Relaxed structures from a DFT study of the etch step (*NH)2(*O)Si(OH) + HF(g) → (*NH)(*O)SiF(OH) + *NH2 (HF breaking the Si-N back bond, with a neighbouring group of the surface as the proton's relay) on amorphous Si2N2O with 1.7 NH2, 3.4 OH and 3.4 NH per nm²

They can include metastable forms, forms that only their symmetry keeps from distorting, and reference structures, such as a clean host or a free molecule. Many lattices were held, and may come from another functional. Learned potentials proposed many of the starting structures, and made any amorphous part.

A slab (1 F, 25 H, 38 N, 18 O and 35 Si atoms), relaxed in r2SCAN+rVV10 with the first 43 atoms held:
117
Lattice="10.922 0 0 0.0679 10.7905 0 0 0 25" pbc="T T F"
H 0.708 9.594 6
H 10.115 7.177 6.79
N 0.896 10.101 6.853
H 7.609 5.787 6.981
H 4.85 7.588 7.139
H 3.106 3.447 7.18
H 0.412 4.178 7.151
H 6.426 8.573 7.28
H 3.903 5.499 7.486
H 7.761 3.693 7.649
O 9.733 1.228 7.785
H 4.053 0.94 7.923
N 7.094 8.241 7.956
Si 10.594 10.637 7.956
N 2.712 3.195 8.079
Si 4.576 6.609 8.206
Si 7.427 6.565 8.23
Si 10.137 7.73 8.165
N 9.49 9.339 8.226
N 7.232 0.273 8.261
Si 1.631 9.395 8.302
H 3.095 9.39 8.338
N 7.762 3.069 8.437
Si 1.142 3.917 8.402
H 6.286 0.528 8.525
Si 8.35 1.501 8.583
N 0.922 7.84 8.628
Si 3.59 1.934 8.909
Si 7.85 9.495 8.861
N 6.018 6.035 9.082
N 8.939 6.819 9.06
N 0.775 10.541 9.269
N 3.588 7.161 9.469
O 0.424 2.97 9.571
N 1.164 5.246 9.554
Si 1.85 6.815 9.665
O 4.874 2.335 9.835
O 2.588 1.441 10.069
Si 8.107 3.356 10.133
N 8.503 1.684 10.305
N 9.365 4.446 10.44
Si 9.002 6.091 10.548
Si 0.161 4.258 10.594
Si 1.463 0.434 10.61
N 7.645 9.663 10.609
Si 6.16 5.457 10.722
N 6.684 3.823 10.957
Si 3.831 7.158 11.199
Si 7.756 0.543 11.256
Si 5.555 2.568 11.298
O 10.339 6.606 11.284
O 2.459 10.029 11.282
N 7.517 6.313 11.364
N 2.104 7.258 11.351
O 4.789 5.868 11.488
N 0.43 1.037 11.878
N 6.251 1.105 11.972
Si 1.802 8.778 12.081
N 0.133 9.107 12.066
O 4.403 8.31 12.214
O 4.581 3.366 12.305
N 0.409 4.015 12.321
Si 7.963 9.22 12.314
Si 10.42 7.64 12.546
N 8.797 10.736 12.53
Si 10.464 10.613 12.673
Si 0.824 2.412 12.865
Si 7.991 6.423 13
N 8.82 7.918 12.952
N 2.441 2.215 13.325
N 6.643 9.344 13.419
Si 5.915 0.183 13.464
Si 3.66 3.37 13.612
Si 10.71 5.071 13.702
N 8.95 5.165 13.74
N 0.345 6.735 13.699
N 2.29 8.669 13.741
Si 3.962 8.954 13.694
N 4.3 10.664 13.792
O 3.125 4.8 14.13
N 6.83 6.474 14.217
O 10.886 2.137 14.254
O 10.721 10.461 14.299
Si 3.232 1.127 14.427
O 6.596 1.028 14.698
Si 6.476 8.111 14.693
Si 1.345 7.649 14.794
N 4.355 2.42 14.884
O 6.731 3.759 14.869
Si 7.66 5.092 14.96
N 4.784 8.17 14.989
Si 0.316 0.871 15.228
N 0.531 4.563 15.157
Si 6.004 2.389 15.382
N 1.999 0.677 15.525
H 0.261 3.661 15.519
Si 2.176 4.975 15.488
H 10.774 9.109 15.503
H 4.741 6.434 15.758
N 2.277 6.64 15.81
O 0.469 8.476 15.9
H 4.482 8.466 15.911
O 7.339 8.485 16.025
H 2.257 10.784 16.25
F 5.093 5.807 16.384
H 7.751 7.71 16.441
H 3.345 3.399 16.479
N 8.273 5.413 16.515
H 9.523 0.868 16.645
H 9.283 5.442 16.6
O 10.482 0.958 16.653
O 2.658 4.04 16.721
H 2.141 6.873 16.788
N 6.301 2.245 17.052
H 7.859 4.961 17.318
H 6.222 1.335 17.482
H 5.972 2.963 17.682

A slab (1 F, 25 H, 38 N, 18 O and 35 Si atoms), relaxed in r2SCAN+rVV10 with the first 43 atoms held:
117
Lattice="10.922 0 0 0.0679 10.7905 0 0 0 25" pbc="T T F"
H 0.708 9.594 6
H 10.115 7.177 6.79
N 0.896 10.101 6.853
H 7.609 5.787 6.981
H 4.85 7.588 7.139
H 3.106 3.447 7.18
H 0.412 4.178 7.151
H 6.426 8.573 7.28
H 3.903 5.499 7.486
H 7.761 3.693 7.649
O 9.733 1.228 7.785
H 4.053 0.94 7.923
N 7.094 8.241 7.956
Si 10.594 10.637 7.956
N 2.712 3.195 8.079
Si 4.576 6.609 8.206
Si 7.427 6.565 8.23
Si 10.137 7.73 8.165
N 9.49 9.339 8.226
N 7.232 0.273 8.261
Si 1.631 9.395 8.302
H 3.095 9.39 8.338
N 7.762 3.069 8.437
Si 1.142 3.917 8.402
H 6.286 0.528 8.525
Si 8.35 1.501 8.583
N 0.922 7.84 8.628
Si 3.59 1.934 8.909
Si 7.85 9.495 8.861
N 6.018 6.035 9.082
N 8.939 6.819 9.06
N 0.775 10.541 9.269
N 3.588 7.161 9.469
O 0.424 2.97 9.571
N 1.164 5.246 9.554
Si 1.85 6.815 9.665
O 4.874 2.335 9.835
O 2.588 1.441 10.069
Si 8.107 3.356 10.133
N 8.503 1.684 10.305
N 9.365 4.446 10.44
Si 9.002 6.091 10.548
Si 0.161 4.258 10.594
Si 1.45 0.451 10.61
N 7.631 9.668 10.618
Si 6.165 5.461 10.728
N 6.686 3.825 10.958
Si 3.828 7.166 11.189
Si 7.745 0.554 11.264
Si 5.545 2.579 11.297
O 10.326 6.635 11.282
N 2.104 7.277 11.345
O 2.445 10.044 11.289
N 7.526 6.306 11.384
O 4.802 5.897 11.497
N 0.407 1.059 11.866
N 6.248 1.123 12.005
Si 1.767 8.791 12.066
N 0.105 9.128 12.068
O 4.535 3.398 12.232
O 4.423 8.332 12.19
N 0.431 4.038 12.311
Si 7.954 9.225 12.319
N 8.777 10.744 12.544
Si 10.407 7.653 12.554
Si 10.45 10.643 12.672
Si 0.827 2.44 12.852
Si 8.027 6.4 13.018
N 8.806 7.927 12.977
N 2.444 2.198 13.277
Si 5.94 0.22 13.519
N 6.641 9.353 13.458
Si 3.636 3.4 13.558
Si 3.928 9.014 13.611
N 0.363 6.777 13.688
N 2.283 8.701 13.718
Si 10.831 5.09 13.768
N 9.018 5.188 13.786
N 4.329 10.661 13.856
O 3.109 4.826 14.034
O 10.886 2.191 14.245
N 6.848 6.454 14.239
O 10.713 10.521 14.299
Si 3.236 1.17 14.42
Si 6.536 8.083 14.667
O 6.608 1.038 14.774
N 4.378 2.433 14.78
O 6.778 3.741 14.815
Si 1.327 7.682 14.802
Si 7.716 5.053 14.97
N 4.748 8.125 14.971
H 4.337 7.183 15.142
Si 0.324 0.933 15.22
N 0.746 4.636 15.17
Si 5.971 2.436 15.381
H 10.764 9.182 15.436
N 2.002 0.727 15.521
H 0.473 3.724 15.504
Si 2.572 5.058 15.642
N 2.319 6.771 15.807
H 4.55 8.629 15.837
O 0.425 8.537 15.863
F 4.241 5.249 16.091
O 7.234 8.493 16.076
H 2.2 0.123 16.31
H 7.63 7.741 16.545
N 8.222 5.334 16.567
H 9.549 0.969 16.659
O 10.509 1.031 16.658
H 9.217 5.483 16.697
H 2.276 7.064 16.777
O 2.469 4.037 16.958
N 6.152 2.404 17.077
H 1.584 3.709 17.127
H 7.852 4.728 17.289
H 6.183 1.502 17.53
H 5.512 3.013 17.576

A slab (1 F, 25 H, 38 N, 18 O and 35 Si atoms), relaxed in r2SCAN+rVV10 with the first 43 atoms held:
117
Lattice="10.922 0 0 0.0679 10.7905 0 0 0 25" pbc="T T F"
H 0.708 9.594 6
H 10.115 7.177 6.79
N 0.896 10.101 6.853
H 7.609 5.787 6.981
H 4.85 7.588 7.139
H 3.106 3.447 7.18
H 0.412 4.178 7.151
H 6.426 8.573 7.28
H 3.903 5.499 7.486
H 7.761 3.693 7.649
O 9.733 1.228 7.785
H 4.053 0.94 7.923
N 7.094 8.241 7.956
Si 10.594 10.637 7.956
N 2.712 3.195 8.079
Si 4.576 6.609 8.206
Si 7.427 6.565 8.23
Si 10.137 7.73 8.165
N 9.49 9.339 8.226
N 7.232 0.273 8.261
Si 1.631 9.395 8.302
H 3.095 9.39 8.338
N 7.762 3.069 8.437
Si 1.142 3.917 8.402
H 6.286 0.528 8.525
Si 8.35 1.501 8.583
N 0.922 7.84 8.628
Si 3.59 1.934 8.909
Si 7.85 9.495 8.861
N 6.018 6.035 9.082
N 8.939 6.819 9.06
N 0.775 10.541 9.269
N 3.588 7.161 9.469
O 0.424 2.97 9.571
N 1.164 5.246 9.554
Si 1.85 6.815 9.665
O 4.874 2.335 9.835
O 2.588 1.441 10.069
Si 8.107 3.356 10.133
N 8.503 1.684 10.305
N 9.365 4.446 10.44
Si 9.002 6.091 10.548
Si 0.161 4.258 10.594
Si 1.45 0.452 10.609
N 7.64 9.665 10.615
Si 6.169 5.47 10.735
N 6.687 3.829 10.957
Si 3.834 7.186 11.185
Si 7.748 0.549 11.262
Si 5.552 2.577 11.293
O 10.347 6.63 11.251
N 2.104 7.273 11.344
O 2.451 10.063 11.3
N 7.534 6.305 11.4
O 4.811 5.919 11.509
N 0.405 1.063 11.866
N 6.249 1.119 11.995
O 4.37 8.39 12.147
Si 1.812 8.794 12.071
N 0.143 9.131 12.084
O 4.54 3.407 12.227
N 0.443 4.034 12.317
Si 7.955 9.219 12.325
Si 10.42 7.655 12.509
N 8.789 10.738 12.537
Si 10.456 10.64 12.671
Si 0.836 2.43 12.853
Si 8.037 6.411 13.04
N 8.834 7.925 12.957
N 2.453 2.181 13.277
N 6.647 9.343 13.445
Si 5.933 0.19 13.501
Si 3.647 3.373 13.551
Si 10.812 5.075 13.739
N 0.364 6.757 13.652
N 2.306 8.664 13.743
Si 3.989 8.945 13.685
N 9.033 5.168 13.778
N 4.328 10.636 13.847
O 3.078 4.793 14.05
O 10.908 2.207 14.258
N 6.909 6.456 14.297
O 10.727 10.525 14.303
Si 3.256 1.137 14.41
O 6.622 1.024 14.739
Si 1.266 7.719 14.724
Si 6.466 8.094 14.705
N 4.389 2.421 14.777
O 6.769 3.738 14.792
N 4.761 8.054 14.92
Si 7.731 5.034 14.973
H 4.499 7.07 14.991
Si 0.338 0.938 15.22
N 0.714 4.667 15.186
Si 5.996 2.411 15.352
N 2.015 0.73 15.529
H 10.67 9.146 15.454
Si 2.495 4.925 15.624
H 0.285 3.903 15.689
O 0.353 8.49 15.836
N 2.146 6.735 15.945
O 7.319 8.581 16.013
F 4.073 5.334 16.148
H 3.011 7.197 16.237
H 2.22 0.077 16.278
N 8.233 5.159 16.587
H 7.569 7.864 16.608
H 9.561 1.002 16.66
O 10.523 1.045 16.66
H 1.513 6.76 16.747
H 9.168 5.485 16.786
H 1.754 3.192 16.877
O 2.461 3.842 16.876
N 6.221 2.364 17.047
H 7.939 4.437 17.232
H 6.196 1.449 17.477
H 5.624 2.994 17.573

A slab (1 F, 25 H, 38 N, 18 O and 35 Si atoms), relaxed in r2SCAN+rVV10 with the first 43 atoms held:
117
Lattice="10.922 0 0 0.0679 10.7905 0 0 0 25" pbc="T T F"
H 0.708 9.594 6
H 10.115 7.177 6.79
N 0.896 10.101 6.853
H 7.609 5.787 6.981
H 4.85 7.588 7.139
H 3.106 3.447 7.18
H 0.412 4.178 7.151
H 6.426 8.573 7.28
H 3.903 5.499 7.486
H 7.761 3.693 7.649
O 9.733 1.228 7.785
H 4.053 0.94 7.923
N 7.094 8.241 7.956
Si 10.594 10.637 7.956
N 2.712 3.195 8.079
Si 4.576 6.609 8.206
Si 7.427 6.565 8.23
Si 10.137 7.73 8.165
N 9.49 9.339 8.226
N 7.232 0.273 8.261
Si 1.631 9.395 8.302
H 3.095 9.39 8.338
N 7.762 3.069 8.437
Si 1.142 3.917 8.402
H 6.286 0.528 8.525
Si 8.35 1.501 8.583
N 0.922 7.84 8.628
Si 3.59 1.934 8.909
Si 7.85 9.495 8.861
N 6.018 6.035 9.082
N 8.939 6.819 9.06
N 0.775 10.541 9.269
N 3.588 7.161 9.469
O 0.424 2.97 9.571
N 1.164 5.246 9.554
Si 1.85 6.815 9.665
O 4.874 2.335 9.835
O 2.588 1.441 10.069
Si 8.107 3.356 10.133
N 8.503 1.684 10.305
N 9.365 4.446 10.44
Si 9.002 6.091 10.548
Si 0.161 4.258 10.594
Si 1.451 0.454 10.599
N 7.642 9.653 10.606
Si 6.167 5.473 10.736
N 6.683 3.829 10.961
Si 3.819 7.18 11.181
Si 7.741 0.54 11.251
Si 5.545 2.579 11.304
O 10.35 6.589 11.275
N 2.092 7.264 11.339
O 2.45 10.053 11.257
N 7.535 6.308 11.4
O 4.806 5.918 11.511
N 0.418 1.076 11.852
N 6.237 1.104 11.981
Si 1.787 8.8 12.039
N 0.112 9.118 11.994
O 4.33 8.387 12.14
O 4.567 3.421 12.293
N 0.466 4.034 12.34
Si 7.975 9.198 12.309
Si 10.452 7.639 12.513
N 8.786 10.729 12.52
Si 10.46 10.632 12.616
Si 0.854 2.416 12.876
Si 8.047 6.399 13.038
N 8.856 7.91 12.972
N 2.481 2.168 13.318
N 6.648 9.29 13.4
Si 5.942 0.135 13.469
Si 3.706 3.311 13.638
Si 10.815 5.12 13.734
N 0.417 6.773 13.674
N 2.213 8.753 13.71
Si 3.905 8.922 13.67
N 9.039 5.157 13.77
N 4.345 10.582 13.831
O 10.769 10.504 14.211
O 0.042 2.184 14.299
N 6.901 6.41 14.284
Si 3.279 1.058 14.4
O 3.148 4.655 14.378
O 6.69 0.938 14.695
Si 6.42 8.047 14.651
N 4.456 2.302 14.798
O 6.791 3.681 14.821
Si 1.13 7.921 14.83
N 4.718 7.981 14.843
H 4.405 7.012 14.867
Si 7.739 4.999 14.965
Si 0.335 0.849 15.203
H 9.881 8.515 15.165
N 0.579 4.656 15.257
Si 6.074 2.301 15.351
N 2.034 0.636 15.524
Si 2.209 4.457 15.741
O 10.706 8.415 15.653
H 10.923 3.998 15.771
O 7.255 8.572 15.961
H 2.272 10.629 16.137
H 3.086 7.693 16.196
N 2.092 7.846 16.211
H 2.199 2.231 16.379
O 10.511 0.903 16.634
N 8.221 5.134 16.582
H 7.396 7.908 16.645
H 9.598 0.599 16.65
O 2.327 3.154 16.676
F 2.853 5.492 16.76
H 9.059 5.644 16.822
N 6.349 2.2 17.033
H 1.674 7.491 17.057
H 8.049 4.36 17.209
H 6.346 1.269 17.428
H 5.817 2.817 17.633

A slab (1 F, 25 H, 38 N, 18 O and 35 Si atoms), relaxed in r2SCAN+rVV10 with the first 43 atoms held:
117
Lattice="10.922 0 0 0.0679 10.7905 0 0 0 25" pbc="T T F"
H 0.708 9.594 6
H 10.115 7.177 6.79
N 0.896 10.101 6.853
H 7.609 5.787 6.981
H 4.85 7.588 7.139
H 3.106 3.447 7.18
H 0.412 4.178 7.151
H 6.426 8.573 7.28
H 3.903 5.499 7.486
H 7.761 3.693 7.649
O 9.733 1.228 7.785
H 4.053 0.94 7.923
N 7.094 8.241 7.956
Si 10.594 10.637 7.956
N 2.712 3.195 8.079
Si 4.576 6.609 8.206
Si 7.427 6.565 8.23
Si 10.137 7.73 8.165
N 9.49 9.339 8.226
N 7.232 0.273 8.261
Si 1.631 9.395 8.302
H 3.095 9.39 8.338
N 7.762 3.069 8.437
Si 1.142 3.917 8.402
H 6.286 0.528 8.525
Si 8.35 1.501 8.583
N 0.922 7.84 8.628
Si 3.59 1.934 8.909
Si 7.85 9.495 8.861
N 6.018 6.035 9.082
N 8.939 6.819 9.06
N 0.775 10.541 9.269
N 3.588 7.161 9.469
O 0.424 2.97 9.571
N 1.164 5.246 9.554
Si 1.85 6.815 9.665
O 4.874 2.335 9.835
O 2.588 1.441 10.069
Si 8.107 3.356 10.133
N 8.503 1.684 10.305
N 9.365 4.446 10.44
Si 9.002 6.091 10.548
Si 0.161 4.258 10.594
Si 1.458 0.441 10.605
N 7.659 9.656 10.614
Si 6.168 5.469 10.734
N 6.688 3.829 10.954
Si 3.837 7.174 11.185
Si 7.768 0.535 11.256
Si 5.569 2.565 11.289
O 10.342 6.616 11.276
N 2.105 7.256 11.346
O 2.455 10.038 11.266
N 7.527 6.312 11.402
O 4.797 5.889 11.501
N 0.431 1.04 11.881
N 6.266 1.104 11.963
O 4.395 8.378 12.127
Si 1.815 8.783 12.059
N 0.145 9.109 12.092
O 4.589 3.361 12.291
N 0.423 4.02 12.315
Si 7.958 9.207 12.328
Si 10.431 7.634 12.546
N 8.801 10.727 12.539
Si 10.466 10.617 12.677
Si 0.831 2.421 12.856
N 8.839 7.919 12.981
Si 8.012 6.419 13.052
N 2.446 2.222 13.318
N 6.63 9.33 13.419
Si 5.925 0.176 13.45
Si 3.674 3.369 13.595
Si 10.736 5.054 13.711
N 0.376 6.719 13.686
N 2.325 8.671 13.709
Si 4.005 8.972 13.652
N 8.985 5.148 13.756
N 4.308 10.682 13.752
O 3.168 4.815 14.104
O 10.88 2.161 14.24
N 6.914 6.478 14.339
O 10.733 10.492 14.32
Si 3.245 1.127 14.41
O 6.604 1.013 14.686
Si 1.412 7.632 14.728
O 6.726 3.732 14.764
Si 6.455 8.119 14.755
N 4.36 2.42 14.876
N 4.775 8.202 14.945
Si 7.699 5.028 14.99
N 0.613 4.55 15.142
Si 0.33 0.927 15.233
Si 6.02 2.383 15.344
H 0.061 9.265 15.269
H 4.258 7.45 15.394
N 2.009 0.705 15.522
Si 2.241 4.984 15.47
H 0.253 3.753 15.643
N 2.332 6.658 15.783
O 0.485 8.527 15.78
O 7.23 8.618 16.086
H 2.214 0.047 16.267
H 3.352 3.363 16.44
H 8.056 8.196 16.375
H 10.341 7.908 16.524
N 8.155 5.02 16.603
H 9.546 0.937 16.665
O 10.506 1.011 16.664
O 2.823 4.13 16.721
H 2.259 6.927 16.758
N 6.356 2.278 17.014
H 8.805 5.691 16.987
F 9.556 7.528 17.002
H 8.058 4.174 17.144
H 6.28 1.366 17.444
H 5.999 2.988 17.638

A slab (1 F, 25 H, 38 N, 18 O and 35 Si atoms), relaxed in r2SCAN+rVV10 with the first 43 atoms held:
117
Lattice="10.922 0 0 0.0679 10.7905 0 0 0 25" pbc="T T F"
H 0.708 9.594 6
H 10.115 7.177 6.79
N 0.896 10.101 6.853
H 7.609 5.787 6.981
H 4.85 7.588 7.139
H 3.106 3.447 7.18
H 0.412 4.178 7.151
H 6.426 8.573 7.28
H 3.903 5.499 7.486
H 7.761 3.693 7.649
O 9.733 1.228 7.785
H 4.053 0.94 7.923
N 7.094 8.241 7.956
Si 10.594 10.637 7.956
N 2.712 3.195 8.079
Si 4.576 6.609 8.206
Si 7.427 6.565 8.23
Si 10.137 7.73 8.165
N 9.49 9.339 8.226
N 7.232 0.273 8.261
Si 1.631 9.395 8.302
H 3.095 9.39 8.338
N 7.762 3.069 8.437
Si 1.142 3.917 8.402
H 6.286 0.528 8.525
Si 8.35 1.501 8.583
N 0.922 7.84 8.628
Si 3.59 1.934 8.909
Si 7.85 9.495 8.861
N 6.018 6.035 9.082
N 8.939 6.819 9.06
N 0.775 10.541 9.269
N 3.588 7.161 9.469
O 0.424 2.97 9.571
N 1.164 5.246 9.554
Si 1.85 6.815 9.665
O 4.874 2.335 9.835
O 2.588 1.441 10.069
Si 8.107 3.356 10.133
N 8.503 1.684 10.305
N 9.365 4.446 10.44
Si 9.002 6.091 10.548
Si 0.161 4.258 10.594
Si 1.458 0.44 10.609
N 7.656 9.659 10.611
Si 6.164 5.463 10.728
N 6.688 3.828 10.953
Si 3.83 7.162 11.189
Si 7.77 0.539 11.256
Si 5.568 2.567 11.287
O 10.332 6.612 11.293
N 2.101 7.252 11.347
O 2.45 10.025 11.264
N 7.521 6.308 11.392
O 4.792 5.877 11.494
N 0.435 1.041 11.887
N 6.267 1.11 11.96
Si 1.792 8.776 12.061
N 0.126 9.108 12.072
O 4.403 8.341 12.162
O 4.593 3.36 12.291
N 0.411 4.022 12.324
Si 7.96 9.213 12.317
N 8.798 10.73 12.539
Si 10.416 7.641 12.558
Si 10.467 10.617 12.686
Si 0.831 2.421 12.873
Si 7.999 6.416 13.036
N 8.817 7.918 12.978
N 2.449 2.23 13.333
Si 5.913 0.188 13.436
N 6.622 9.338 13.401
Si 3.683 3.368 13.599
Si 3.967 8.998 13.636
Si 10.734 5.075 13.723
N 0.359 6.743 13.704
N 2.304 8.677 13.711
N 4.298 10.693 13.724
N 8.967 5.166 13.777
O 3.196 4.823 14.096
O 10.894 2.145 14.263
N 6.85 6.477 14.29
O 10.734 10.469 14.311
Si 3.246 1.133 14.431
O 6.599 0.991 14.693
Si 6.454 8.118 14.692
O 6.792 3.706 14.841
Si 1.371 7.671 14.779
N 4.378 2.418 14.873
Si 7.67 5.07 15.002
N 4.764 8.286 15.001
N 0.627 4.568 15.144
Si 0.338 0.88 15.237
Si 6.027 2.363 15.377
H 4.25 7.482 15.379
N 2.017 0.692 15.533
Si 2.261 5.012 15.456
H 10.784 9.088 15.533
H 0.338 3.702 15.571
N 2.374 6.684 15.766
O 0.508 8.472 15.907
O 7.352 8.483 16.009
H 4.663 9.428 16.111
H 2.265 0.075 16.301
H 7.174 9.343 16.406
H 3.371 3.389 16.453
N 8.044 5.266 16.634
H 9.542 0.986 16.653
O 10.505 0.982 16.665
O 2.832 4.156 16.71
H 2.234 6.919 16.745
F 4.639 10.191 16.745
H 8.512 6.111 16.933
N 6.336 2.24 17.047
H 8.318 4.469 17.19
H 5.945 1.433 17.519
H 6.206 3.067 17.614

A slab (1 F, 25 H, 38 N, 18 O and 35 Si atoms), relaxed in r2SCAN+rVV10 with the first 43 atoms held:
117
Lattice="10.922 0 0 0.0679 10.7905 0 0 0 25" pbc="T T F"
H 0.708 9.594 6
H 10.115 7.177 6.79
N 0.896 10.101 6.853
H 7.609 5.787 6.981
H 4.85 7.588 7.139
H 3.106 3.447 7.18
H 0.412 4.178 7.151
H 6.426 8.573 7.28
H 3.903 5.499 7.486
H 7.761 3.693 7.649
O 9.733 1.228 7.785
H 4.053 0.94 7.923
N 7.094 8.241 7.956
Si 10.594 10.637 7.956
N 2.712 3.195 8.079
Si 4.576 6.609 8.206
Si 7.427 6.565 8.23
Si 10.137 7.73 8.165
N 9.49 9.339 8.226
N 7.232 0.273 8.261
Si 1.631 9.395 8.302
H 3.095 9.39 8.338
N 7.762 3.069 8.437
Si 1.142 3.917 8.402
H 6.286 0.528 8.525
Si 8.35 1.501 8.583
N 0.922 7.84 8.628
Si 3.59 1.934 8.909
Si 7.85 9.495 8.861
N 6.018 6.035 9.082
N 8.939 6.819 9.06
N 0.775 10.541 9.269
N 3.588 7.161 9.469
O 0.424 2.97 9.571
N 1.164 5.246 9.554
Si 1.85 6.815 9.665
O 4.874 2.335 9.835
O 2.588 1.441 10.069
Si 8.107 3.356 10.133
N 8.503 1.684 10.305
N 9.365 4.446 10.44
Si 9.002 6.091 10.548
Si 0.161 4.258 10.594
Si 1.457 0.441 10.607
N 7.659 9.654 10.613
Si 6.167 5.468 10.733
N 6.688 3.829 10.953
Si 3.837 7.174 11.184
Si 7.768 0.534 11.254
Si 5.571 2.564 11.288
O 10.342 6.617 11.276
N 2.104 7.257 11.347
O 2.455 10.038 11.267
N 7.526 6.314 11.399
O 4.797 5.888 11.5
N 0.433 1.037 11.89
N 6.267 1.103 11.958
O 4.397 8.377 12.125
Si 1.816 8.783 12.061
N 0.146 9.111 12.1
O 4.594 3.363 12.29
N 0.42 4.017 12.318
Si 7.957 9.206 12.327
Si 10.429 7.635 12.546
N 8.8 10.726 12.536
Si 10.463 10.617 12.686
Si 0.836 2.42 12.861
Si 8.008 6.421 13.049
N 8.838 7.918 12.98
N 2.453 2.228 13.316
Si 5.934 0.176 13.448
N 6.632 9.327 13.42
Si 3.68 3.374 13.594
Si 4.01 8.973 13.648
Si 10.729 5.057 13.708
N 0.374 6.721 13.686
N 2.329 8.67 13.71
N 4.316 10.682 13.742
N 8.981 5.15 13.752
O 3.166 4.818 14.104
O 10.902 2.155 14.256
N 6.906 6.475 14.33
O 10.711 10.491 14.335
Si 3.257 1.127 14.397
O 6.612 1.018 14.676
O 6.714 3.731 14.741
Si 1.413 7.63 14.727
Si 6.454 8.115 14.757
N 4.359 2.425 14.879
N 4.773 8.204 14.945
Si 7.689 5.021 14.981
N 0.6 4.555 15.142
Si 0.341 0.911 15.235
Si 6.023 2.379 15.342
H 10.968 9.257 15.279
H 4.256 7.45 15.39
N 2.027 0.665 15.499
Si 2.23 4.979 15.465
H 0.244 3.739 15.613
N 2.328 6.652 15.786
O 0.492 8.527 15.786
O 7.216 8.596 16.098
H 2.297 10.69 16.136
H 3.37 3.362 16.391
H 8.059 8.201 16.373
H 10.343 7.893 16.533
O 10.462 0.976 16.639
N 8.147 4.997 16.59
O 2.801 4.091 16.702
H 2.238 6.916 16.76
N 6.331 2.272 17.012
H 8.788 5.661 16.997
F 9.563 7.507 17.006
H 7.96 4.175 17.146
H 0.03 1.23 17.424
H 6.536 1.361 17.395
H 5.842 2.852 17.678

A slab (1 F, 25 H, 38 N, 18 O and 35 Si atoms), relaxed in r2SCAN+rVV10 with the first 43 atoms held:
117
Lattice="10.922 0 0 0.0679 10.7905 0 0 0 25" pbc="T T F"
H 0.708 9.594 6
H 10.115 7.177 6.79
N 0.896 10.101 6.853
H 7.609 5.787 6.981
H 4.85 7.588 7.139
H 3.106 3.447 7.18
H 0.412 4.178 7.151
H 6.426 8.573 7.28
H 3.903 5.499 7.486
H 7.761 3.693 7.649
O 9.733 1.228 7.785
H 4.053 0.94 7.923
N 7.094 8.241 7.956
Si 10.594 10.637 7.956
N 2.712 3.195 8.079
Si 4.576 6.609 8.206
Si 7.427 6.565 8.23
Si 10.137 7.73 8.165
N 9.49 9.339 8.226
N 7.232 0.273 8.261
Si 1.631 9.395 8.302
H 3.095 9.39 8.338
N 7.762 3.069 8.437
Si 1.142 3.917 8.402
H 6.286 0.528 8.525
Si 8.35 1.501 8.583
N 0.922 7.84 8.628
Si 3.59 1.934 8.909
Si 7.85 9.495 8.861
N 6.018 6.035 9.082
N 8.939 6.819 9.06
N 0.775 10.541 9.269
N 3.588 7.161 9.469
O 0.424 2.97 9.571
N 1.164 5.246 9.554
Si 1.85 6.815 9.665
O 4.874 2.335 9.835
O 2.588 1.441 10.069
Si 8.107 3.356 10.133
N 8.503 1.684 10.305
N 9.365 4.446 10.44
Si 9.002 6.091 10.548
Si 0.161 4.258 10.594
Si 1.457 0.441 10.607
N 7.653 9.656 10.613
Si 6.162 5.464 10.728
N 6.687 3.827 10.955
Si 3.833 7.175 11.19
Si 7.766 0.535 11.253
Si 5.572 2.561 11.286
O 10.336 6.602 11.296
N 2.102 7.253 11.348
O 2.448 10.034 11.269
N 7.523 6.306 11.383
O 4.793 5.887 11.496
N 0.428 1.041 11.882
N 6.264 1.104 11.96
O 4.388 8.371 12.147
Si 1.802 8.779 12.064
N 0.13 9.104 12.066
O 4.596 3.355 12.293
N 0.409 4.021 12.328
Si 7.953 9.215 12.331
N 8.797 10.731 12.537
Si 10.415 7.641 12.554
Si 10.464 10.61 12.674
Si 0.821 2.416 12.866
Si 7.987 6.415 13.028
N 8.816 7.914 12.973
N 2.44 2.236 13.325
N 6.629 9.346 13.429
Si 5.917 0.19 13.453
Si 3.674 3.375 13.587
Si 10.731 5.076 13.715
N 0.355 6.744 13.711
N 2.303 8.685 13.717
Si 3.981 8.984 13.663
N 4.3 10.696 13.748
N 8.97 5.165 13.779
O 3.168 4.835 14.063
O 10.893 2.145 14.266
N 6.824 6.451 14.252
O 10.734 10.459 14.299
Si 3.237 1.136 14.414
O 6.586 1.043 14.684
Si 6.44 8.101 14.713
Si 1.367 7.688 14.774
N 4.344 2.443 14.892
O 6.734 3.76 14.899
Si 7.673 5.086 14.991
N 4.77 8.236 14.963
Si 0.324 0.868 15.228
N 0.614 4.565 15.157
Si 6.004 2.387 15.4
Si 2.245 5.038 15.418
H 4.252 7.494 15.429
N 2.01 0.69 15.525
H 0.355 3.657 15.515
H 10.758 9.076 15.552
N 2.35 6.689 15.775
O 0.503 8.478 15.915
O 7.369 8.473 16.003
H 2.284 10.768 16.219
H 3.311 3.338 16.328
H 7.783 7.697 16.411
N 8.256 5.409 16.555
H 9.538 0.885 16.658
O 10.499 0.952 16.659
O 2.922 4.18 16.658
H 9.258 5.433 16.693
H 2.186 6.916 16.752
N 6.294 2.207 17.06
H 4.331 4.815 17.119
F 5.235 5.087 17.3
H 7.776 5.029 17.358
H 6.192 1.298 17.488
H 6.049 2.952 17.695
